Relaxed structures: P212121 KAs(001) on I41/amd LuVO4(100)

1 cell of KAs(001) on 1 of LuVO4(100), with [100] along [001]; the film is strained by +4.7% and −3.2% in the plane and +0.3% along its normal. The learned potential PET-MAD placed the film on the substrate, for up to three pairs of terminations. DFT then relaxed up to 6 Å on each side of the interface, with the rest of the substrate held and the rest of the film rigid, and the same atoms of each slab alone.

The interface (16 As, 16 K, 12 Lu, 48 O and 12 V atoms), relaxed in r2SCAN+rVV10:
104
Lattice="6.1948 0 0 0 6.9453 0 0 0 57.6" pbc="T T F"
O 5.841 0.002 6.943
O 5.006 3.467 6.944
O 3.526 1.289 8.076
O 1.124 2.176 8.072
V 6.175 3.471 8.119
O 1.127 4.762 8.071
O 3.53 5.65 8.071
V 4.675 6.943 8.12
Lu 3.127 3.471 8.278
Lu 1.526 6.943 8.278
O 5.135 3.471 9.505
O 5.713 6.94 9.507
O 2.656 3.472 10.399
O 1.995 6.941 10.402
V 3.088 -0.001 11.713
Lu 6.176 0.002 11.682
O 4.177 1.303 11.711
O 0.476 2.168 11.71
V 1.562 3.473 11.71
Lu 4.672 3.473 11.679
O 0.471 4.775 11.711
O 4.173 5.638 11.715
O 2.002 0 13.019
O 2.644 3.473 13.019
O 5.741 0 13.873
O 5.1 3.473 13.873
Lu 1.549 0 15.182
V 4.646 0 15.182
O 3.551 1.31 15.182
O 1.095 2.163 15.182
V 0 3.473 15.182
Lu 3.097 3.473 15.182
O 1.095 4.782 15.182
O 3.551 5.636 15.182
O 5.741 0 16.492
O 5.1 3.473 16.492
O 2.002 0 17.345
O 2.644 3.473 17.345
Lu 0 0 18.655
V 3.097 0 18.655
O 4.192 1.31 18.655
O 0.454 2.163 18.655
V 1.549 3.473 18.655
Lu 4.646 3.473 18.655
O 0.454 4.782 18.655
O 4.192 5.636 18.655
O 2.002 0 19.965
O 2.644 3.473 19.965
O 5.741 0 20.818
O 5.1 3.473 20.818
Lu 1.562 0.002 22.118
V 4.647 0.002 22.12
O 3.548 1.304 22.131
O 1.1 2.17 22.126
V 0.002 3.472 22.117
Lu 3.086 3.473 22.119
O 1.095 4.78 22.137
O 3.551 5.641 22.136
O 5.764 0.012 23.437
O 5.075 3.462 23.429
O 2.022 0.002 24.314
O 2.63 3.473 24.312
Lu 4.642 3.466 25.501
Lu 0.029 6.941 25.507
O 0.444 2.158 25.688
V 1.575 3.468 25.667
O 0.418 4.755 25.741
O 4.253 5.638 25.674
V 3.084 6.907 25.661
O 4.207 1.284 25.819
O 2.751 3.517 26.881
O 1.935 6.844 26.901
K 3.181 1.602 28.562
K 1.683 5.008 29.11
As 0.057 2.03 29.581
As 4.734 3.771 30.408
As 1.612 1.161 31.297
K 4.76 6.86 31.745
As 3.113 2.967 32.105
K 0.042 3.229 33.235
K 2.078 6.493 34.115
As 5.18 6.26 35.277
K 3.515 3.329 35.664
As 0.45 4.535 36.241
As 3.557 0.15 36.97
K 0.417 1.362 37.546
As 2.081 5.377 37.933
K 5.172 5.139 39.1
K 3.098 1.662 39.904
As 6.188 1.883 41.073
K 1.654 4.832 41.457
As 4.72 3.616 42.029
As 1.627 1.063 42.768
K 4.759 6.797 43.341
As 3.088 2.793 43.726
K 0 3.013 44.894
K 2.059 6.501 45.705
As 5.149 6.297 46.856
K 3.509 3.352 47.281
As 0.437 4.556 47.783
As 3.572 0.198 48.58
K 0.538 1.375 49.033
As 2.023 5.409 49.48
K 5.078 5.126 50.591

The strained slab of P212121 KAs(001) alone (16 As and 16 K atoms), relaxed in r2SCAN+rVV10:
32
Lattice="6.1948 0 0 0 6.9453 0 0 0 35.84" pbc="T T F"
K 3.227 1.661 6.844
As 0.079 1.953 7.925
K 1.569 4.865 8.404
As 4.73 3.686 8.843
As 1.661 1.087 9.618
K 4.793 6.833 10.155
As 3.147 2.834 10.559
K 0.045 3.031 11.727
K 2.105 6.504 12.533
As 5.208 6.27 13.695
K 3.542 3.34 14.083
As 0.477 4.546 14.659
As 3.584 0.161 15.388
K 0.445 1.373 15.965
As 2.108 5.388 16.351
K 5.2 5.15 17.518
K 3.125 1.673 18.323
As 0.021 1.894 19.491
K 1.682 4.843 19.875
As 4.748 3.627 20.448
As 1.655 1.074 21.187
K 4.787 6.807 21.76
As 3.115 2.804 22.144
K 0.027 3.024 23.312
K 2.086 6.512 24.123
As 5.176 6.308 25.274
K 3.536 3.363 25.699
As 0.464 4.566 26.201
As 3.599 0.209 26.998
K 0.566 1.386 27.452
As 2.05 5.42 27.899
K 5.106 5.137 29.009
